Relaxed structures from a DFT study of CH4 adsorbed on bare Rh(111)

They can include metastable forms and reference structures, such as a clean host or a free molecule. Learned potentials proposed many of the starting structures, and made any amorphous part.

A slab (CH4Rh64), relaxed in r2SCAN+rVV10 with the first 32 atoms held:
69
Lattice="10.7142 0 0 -5.3571 9.2788 0 0 0 23" pbc="T T F"
Rh 0 1.546 5
Rh 2.679 1.546 5
Rh 5.357 1.546 5
Rh 8.036 1.546 5
Rh -1.339 3.866 5
Rh 1.339 3.866 5
Rh 4.018 3.866 5
Rh 6.696 3.866 5
Rh -2.679 6.186 5
Rh 0 6.186 5
Rh 2.679 6.186 5
Rh 5.357 6.186 5
Rh -4.018 8.506 5
Rh -1.339 8.506 5
Rh 1.339 8.506 5
Rh 4.018 8.506 5
Rh 1.339 0.773 7.187
Rh 4.018 0.773 7.187
Rh 6.696 0.773 7.187
Rh 9.375 0.773 7.187
Rh 0 3.093 7.187
Rh 2.679 3.093 7.187
Rh 5.357 3.093 7.187
Rh 8.036 3.093 7.187
Rh -1.339 5.413 7.187
Rh 1.339 5.413 7.187
Rh 4.018 5.413 7.187
Rh 6.696 5.413 7.187
Rh -2.679 7.732 7.187
Rh 0 7.732 7.187
Rh 2.679 7.732 7.187
Rh 5.357 7.732 7.187
Rh 2.675 0.002 9.34
Rh 5.351 0.002 9.341
Rh 8.031 0.003 9.336
Rh 10.71 0.003 9.336
Rh 1.335 2.322 9.336
Rh 4.013 2.322 9.336
Rh 6.692 2.322 9.336
Rh 9.37 2.322 9.337
Rh -0.005 4.642 9.336
Rh 2.674 4.642 9.337
Rh 5.352 4.642 9.337
Rh 8.031 4.642 9.336
Rh -1.344 6.963 9.341
Rh 1.334 6.962 9.337
Rh 4.013 6.962 9.338
Rh 6.692 6.962 9.336
Rh -0.008 1.551 11.491
Rh 2.67 1.557 11.488
Rh 5.351 1.555 11.489
Rh 8.028 1.551 11.491
Rh -1.347 3.87 11.491
Rh 1.331 3.87 11.491
Rh 4.01 3.871 11.492
Rh 6.689 3.87 11.491
Rh -2.689 6.186 11.488
Rh -0.004 6.186 11.489
Rh 2.672 6.19 11.492
Rh 5.349 6.19 11.492
Rh -4.031 8.509 11.489
Rh -1.346 8.51 11.511
Rh 1.337 8.509 11.489
Rh 4.01 8.51 11.491
H -1.013 8.555 13.876
H 2.841 0.014 14.501
H -2.303 7.523 14.557
C -1.8 8.485 14.642
H -1.322 8.574 15.617

A slab (CH4Rh64), relaxed in r2SCAN+rVV10 with the first 32 atoms held:
69
Lattice="10.7142 0 0 -5.3571 9.2788 0 0 0 23" pbc="T T F"
Rh 0 1.546 5
Rh 2.679 1.546 5
Rh 5.357 1.546 5
Rh 8.036 1.546 5
Rh -1.339 3.866 5
Rh 1.339 3.866 5
Rh 4.018 3.866 5
Rh 6.696 3.866 5
Rh -2.679 6.186 5
Rh 0 6.186 5
Rh 2.679 6.186 5
Rh 5.357 6.186 5
Rh -4.018 8.506 5
Rh -1.339 8.506 5
Rh 1.339 8.506 5
Rh 4.018 8.506 5
Rh 1.339 0.773 7.187
Rh 4.018 0.773 7.187
Rh 6.696 0.773 7.187
Rh 9.375 0.773 7.187
Rh 0 3.093 7.187
Rh 2.679 3.093 7.187
Rh 5.357 3.093 7.187
Rh 8.036 3.093 7.187
Rh -1.339 5.413 7.187
Rh 1.339 5.413 7.187
Rh 4.018 5.413 7.187
Rh 6.696 5.413 7.187
Rh -2.679 7.732 7.187
Rh 0 7.732 7.187
Rh 2.679 7.732 7.187
Rh 5.357 7.732 7.187
Rh 2.674 0.003 9.337
Rh 5.353 0.002 9.336
Rh 8.031 0.003 9.336
Rh 10.71 0.003 9.338
Rh 1.334 2.322 9.337
Rh 4.013 2.322 9.336
Rh 6.692 2.323 9.339
Rh 9.37 2.322 9.337
Rh -0.005 4.643 9.336
Rh 2.674 4.642 9.336
Rh 5.353 4.642 9.339
Rh 8.03 4.641 9.341
Rh -1.344 6.962 9.336
Rh 1.334 6.962 9.337
Rh 4.013 6.962 9.337
Rh 6.692 6.962 9.337
Rh 5.347 1.547 11.489
Rh 8.031 1.548 11.489
Rh -0.007 1.551 11.492
Rh 2.671 1.55 11.492
Rh -1.342 3.87 11.49
Rh 1.332 3.871 11.491
Rh 4.005 3.87 11.489
Rh 6.69 3.871 11.507
Rh -2.685 6.194 11.49
Rh -0.008 6.19 11.492
Rh 2.671 6.19 11.492
Rh 5.348 6.195 11.489
Rh -4.025 8.51 11.492
Rh -1.347 8.51 11.492
Rh 1.332 8.509 11.492
Rh 4.01 8.51 11.492
H 6.89 4.006 13.956
H 6.056 2.534 14.525
H 5.183 4.087 14.473
C 6.145 3.611 14.659
H 6.482 3.835 15.671

A slab (CH4Rh64), relaxed in r2SCAN+rVV10 with the first 32 atoms held:
69
Lattice="10.7142 0 0 -5.3571 9.2788 0 0 0 23" pbc="T T F"
Rh 0 1.546 5
Rh 2.679 1.546 5
Rh 5.357 1.546 5
Rh 8.036 1.546 5
Rh -1.339 3.866 5
Rh 1.339 3.866 5
Rh 4.018 3.866 5
Rh 6.696 3.866 5
Rh -2.679 6.186 5
Rh 0 6.186 5
Rh 2.679 6.186 5
Rh 5.357 6.186 5
Rh -4.018 8.506 5
Rh -1.339 8.506 5
Rh 1.339 8.506 5
Rh 4.018 8.506 5
Rh 1.339 0.773 7.187
Rh 4.018 0.773 7.187
Rh 6.696 0.773 7.187
Rh 9.375 0.773 7.187
Rh 0 3.093 7.187
Rh 2.679 3.093 7.187
Rh 5.357 3.093 7.187
Rh 8.036 3.093 7.187
Rh -1.339 5.413 7.187
Rh 1.339 5.413 7.187
Rh 4.018 5.413 7.187
Rh 6.696 5.413 7.187
Rh -2.679 7.732 7.187
Rh 0 7.732 7.187
Rh 2.679 7.732 7.187
Rh 5.357 7.732 7.187
Rh 2.672 0.002 9.341
Rh 5.352 0.003 9.336
Rh 8.031 0.003 9.336
Rh 10.711 0.002 9.341
Rh 1.335 2.322 9.337
Rh 4.013 2.322 9.336
Rh 6.692 2.322 9.337
Rh 9.37 2.322 9.336
Rh -0.005 4.642 9.337
Rh 2.673 4.642 9.337
Rh 5.352 4.642 9.336
Rh 8.031 4.642 9.336
Rh -1.345 6.962 9.337
Rh 1.334 6.962 9.337
Rh 4.013 6.962 9.337
Rh 6.692 6.963 9.339
Rh -0.009 1.556 11.49
Rh 2.673 1.555 11.489
Rh 5.35 1.551 11.491
Rh 8.028 1.551 11.491
Rh -1.347 3.87 11.491
Rh 1.332 3.871 11.492
Rh 4.01 3.87 11.491
Rh 6.689 3.87 11.491
Rh -2.683 6.186 11.488
Rh -0.007 6.19 11.492
Rh 2.671 6.19 11.492
Rh 5.346 6.186 11.488
Rh -4.025 8.511 11.51
Rh -1.342 8.51 11.489
Rh 1.332 8.51 11.491
Rh 4.005 8.509 11.489
H -4.018 8.808 13.893
H -3.192 7.358 14.53
H 5.74 7.43 14.509
C -4.059 8.006 14.644
H -4.052 8.471 15.63

A slab (CH4Rh64), relaxed in rev-vdW-DF2 with the first 32 atoms held:
69
Lattice="10.7806 0 0 -5.3903 9.3363 0 0 0 23.1426" pbc="T T F"
Rh 0 1.556 5.031
Rh 2.696 1.556 5.031
Rh 5.39 1.556 5.031
Rh 8.086 1.556 5.031
Rh -1.347 3.89 5.031
Rh 1.347 3.89 5.031
Rh 4.043 3.89 5.031
Rh 6.737 3.89 5.031
Rh -2.696 6.224 5.031
Rh 0 6.224 5.031
Rh 2.696 6.224 5.031
Rh 5.39 6.224 5.031
Rh -4.043 8.559 5.031
Rh -1.347 8.559 5.031
Rh 1.347 8.559 5.031
Rh 4.043 8.559 5.031
Rh 1.347 0.778 7.232
Rh 4.043 0.778 7.232
Rh 6.737 0.778 7.232
Rh 9.433 0.778 7.232
Rh 0 3.112 7.232
Rh 2.696 3.112 7.232
Rh 5.39 3.112 7.232
Rh 8.086 3.112 7.232
Rh -1.347 5.447 7.232
Rh 1.347 5.447 7.232
Rh 4.043 5.447 7.232
Rh 6.738 5.447 7.232
Rh -2.696 7.78 7.232
Rh 0 7.78 7.232
Rh 2.696 7.78 7.232
Rh 5.39 7.78 7.232
Rh 2.689 0.003 9.399
Rh 5.385 0.004 9.397
Rh 8.08 0.004 9.397
Rh 10.776 0.003 9.399
Rh 1.342 2.337 9.397
Rh 4.037 2.337 9.397
Rh 6.732 2.337 9.397
Rh 9.427 2.337 9.397
Rh -0.006 4.671 9.398
Rh 2.689 4.672 9.398
Rh 5.385 4.671 9.397
Rh 8.08 4.671 9.397
Rh -1.354 7.006 9.397
Rh 1.342 7.006 9.398
Rh 4.037 7.005 9.397
Rh 6.732 7.006 9.398
Rh -0.009 1.563 11.563
Rh 2.688 1.563 11.562
Rh 5.382 1.561 11.564
Rh 8.078 1.561 11.563
Rh -1.356 3.895 11.563
Rh 1.34 3.895 11.564
Rh 4.035 3.895 11.563
Rh 6.73 3.895 11.564
Rh -2.701 6.227 11.562
Rh -0.008 6.229 11.564
Rh 2.687 6.229 11.564
Rh 5.381 6.227 11.562
Rh -4.051 8.564 11.573
Rh -1.353 8.563 11.562
Rh 1.34 8.563 11.563
Rh 4.032 8.562 11.562
H -4.036 8.813 14.157
H -3.188 7.41 14.885
H 5.798 7.467 14.873
C -4.066 8.062 14.966
H -4.056 8.587 15.929

A slab (CH4Rh64), relaxed in vdW-DF2 with the first 32 atoms held:
69
Lattice="11.1738 0 0 -5.5869 9.6768 0 0 0 23.9867" pbc="T T F"
Rh 0 1.612 5.214
Rh 2.794 1.612 5.214
Rh 5.587 1.612 5.214
Rh 8.381 1.612 5.214
Rh -1.396 4.032 5.214
Rh 1.396 4.032 5.214
Rh 4.19 4.032 5.214
Rh 6.983 4.032 5.214
Rh -2.794 6.451 5.214
Rh 0 6.451 5.214
Rh 2.794 6.451 5.214
Rh 5.587 6.451 5.214
Rh -4.19 8.871 5.214
Rh -1.396 8.871 5.214
Rh 1.396 8.871 5.214
Rh 4.19 8.871 5.214
Rh 1.396 0.806 7.495
Rh 4.19 0.806 7.495
Rh 6.983 0.806 7.495
Rh 9.777 0.806 7.495
Rh 0 3.226 7.495
Rh 2.794 3.226 7.495
Rh 5.587 3.226 7.495
Rh 8.381 3.226 7.495
Rh -1.396 5.645 7.495
Rh 1.396 5.645 7.495
Rh 4.19 5.645 7.495
Rh 6.983 5.645 7.495
Rh -2.794 8.064 7.495
Rh 0 8.064 7.495
Rh 2.794 8.064 7.495
Rh 5.587 8.064 7.495
Rh 2.788 0.003 9.736
Rh 5.581 0.003 9.736
Rh 8.375 0.003 9.736
Rh 11.168 0.003 9.737
Rh 1.391 2.423 9.737
Rh 4.185 2.422 9.737
Rh 6.978 2.422 9.736
Rh 9.771 2.422 9.737
Rh -0.006 4.842 9.737
Rh 2.788 4.842 9.737
Rh 5.581 4.842 9.737
Rh 8.375 4.842 9.736
Rh -1.402 7.261 9.737
Rh 1.391 7.261 9.737
Rh 4.185 7.261 9.737
Rh 6.978 7.261 9.736
Rh -0.008 1.618 11.985
Rh 2.786 1.618 11.984
Rh 5.579 1.617 11.984
Rh 8.372 1.618 11.985
Rh -1.405 4.036 11.985
Rh 1.389 4.037 11.985
Rh 4.182 4.037 11.985
Rh 6.976 4.037 11.984
Rh -2.8 6.455 11.983
Rh -0.008 6.456 11.985
Rh 2.785 6.456 11.985
Rh 5.577 6.455 11.983
Rh -4.198 8.877 11.983
Rh -1.404 8.875 11.984
Rh 1.389 8.875 11.985
Rh 4.182 8.875 11.984
H -4.183 8.483 15.168
H 6.148 6.921 15.311
H -3.247 6.974 15.284
C -4.147 7.489 15.619
H -4.133 7.582 16.704
